Relaxed structures: BaTiO3/KTaO3 on Y0.5Bi0.5ScO3(001)

Each layer is strained to the substrate's lattice, and an alloy is one ordered cell. In a superlattice, the layers' middles were held while the interfaces relaxed.

Bulk BaTiO3, strained in its (001) plane, started from a⁻a⁻c⁻ tilts (BaTiO3), relaxed in r2SCAN:
{"group": "P4/mmm", "cell": {"a": 3.985, "c": 4.001}, "sites": [["Ba", "1d", 0.5, 0.5, 0.5], ["O", "1b", 0, 0, 0.5], ["O", "2f", 0, 0.5, 0], ["Ti", "1a", 0, 0, 0]]}

Bulk KTaO3, strained in its (001) plane, started from a⁻a⁻c⁻ tilts (KTaO3), relaxed in r2SCAN:
{"group": "P4/mmm", "cell": {"a": 3.985, "c": 3.992}, "sites": [["K", "1b", 0, 0, 0.5], ["O", "1d", 0.5, 0.5, 0.5], ["O", "2f", 0, 0.5, 0], ["Ta", "1c", 0.5, 0.5, 0]]}

A superlattice of the two layers (11 Ba, 13 K, 72 O, 13 Ta and 11 Ti atoms), relaxed in r2SCAN:
120
Lattice="5.636 0 0 0 5.636 0 0 0 47.9449" pbc="T T T"
O 1.404 1.403 0.015
O 4.233 1.403 0.015
O 1.404 4.233 0.015
O 4.233 4.232 0.015
O 0 0 2.049
Ba 2.819 0 2.017
Ba 0 2.818 2.017
O 2.818 2.818 1.974
Ti 0 0 3.959
O 1.416 1.416 4.007
O 4.221 1.416 4.006
Ti 2.818 2.818 4.049
O 1.415 4.22 4.007
O 4.22 4.22 4.006
O 0 0 6.028
Ba 2.818 0 6.007
Ba 0 2.818 6.007
O 2.818 2.818 5.994
Ti 0 0 8
O 1.409 1.409 7.999
O 4.227 1.409 8
Ti 2.818 2.818 8
O 1.409 4.227 7.999
O 4.227 4.227 8
O 0 0 10
Ba 2.818 0 10
Ba 0 2.818 10
O 2.818 2.818 10
Ti 0 0 12
O 1.409 1.409 12
O 4.227 1.409 11.999
Ti 2.818 2.818 12
O 1.409 4.227 12
O 4.227 4.227 11.999
O 0 0 14
Ba 2.818 0 14
Ba 0 2.818 14
O 2.818 2.818 14
Ti 5.635 0 15.988
O 1.409 1.409 15.994
O 4.226 1.408 15.994
Ti 2.817 2.818 15.989
O 1.409 4.227 15.994
O 4.226 4.228 15.994
Ba 2.817 0 18.021
O 5.635 0 17.998
O 2.817 2.818 17.998
Ba 5.635 2.818 17.988
Ti 0 0 19.968
O 1.398 1.419 19.98
O 4.236 1.42 19.98
Ti 2.817 2.818 19.969
O 1.397 4.217 19.98
O 4.236 4.216 19.98
K 2.818 0 21.909
Ba 0 2.818 21.898
O 5.635 0 22.026
O 2.818 2.818 22.026
Ta 0 0 23.989
O 1.399 1.419 23.998
O 4.236 1.419 23.998
Ta 2.818 2.818 23.989
O 1.399 4.217 23.998
O 4.237 4.217 23.998
O 0.001 0 25.999
K 2.818 0 26
K 0 2.818 26.014
O 2.818 2.818 25.999
Ta 0.001 0 27.989
O 1.41 1.409 27.992
O 4.227 1.408 27.992
Ta 2.819 2.818 27.989
O 1.41 4.228 27.992
O 4.228 4.227 27.992
O 0 0 29.987
K 2.818 0 29.985
K 0 2.818 29.985
O 2.819 2.818 29.987
Ta 0 0 31.978
O 1.409 1.409 31.978
O 4.227 1.409 31.979
Ta 2.818 2.818 31.978
O 1.409 4.227 31.978
O 4.227 4.227 31.979
O 0.001 0 33.974
K 2.818 0 33.974
K 0 2.818 33.974
O 2.817 2.818 33.974
Ta 0 0 35.97
O 1.409 1.409 35.971
O 4.227 1.409 35.969
Ta 2.818 2.818 35.97
O 1.409 4.227 35.971
O 4.227 4.227 35.969
K 2.818 0 37.966
O 5.635 0 37.966
K 0 2.818 37.966
O 2.819 2.818 37.966
Ta 0.001 0 39.959
O 1.41 1.41 39.958
O 4.227 1.409 39.959
Ta 2.819 2.818 39.95
O 1.41 4.227 39.958
O 4.228 4.226 39.959
O 0.001 0 41.953
K 2.819 0 41.951
K 0.001 2.818 41.951
O 2.819 2.818 41.95
Ta 0.001 0 43.95
O 1.41 1.409 43.945
O 4.228 1.408 43.945
Ta 2.819 2.818 43.93
O 1.41 4.228 43.945
O 4.229 4.227 43.945
O 0.002 0 45.949
O 2.819 2.818 45.927
K 2.818 0 45.952
K 0.001 2.818 45.952
Ti 0.001 0 47.833
Ta 2.819 2.818 47.898
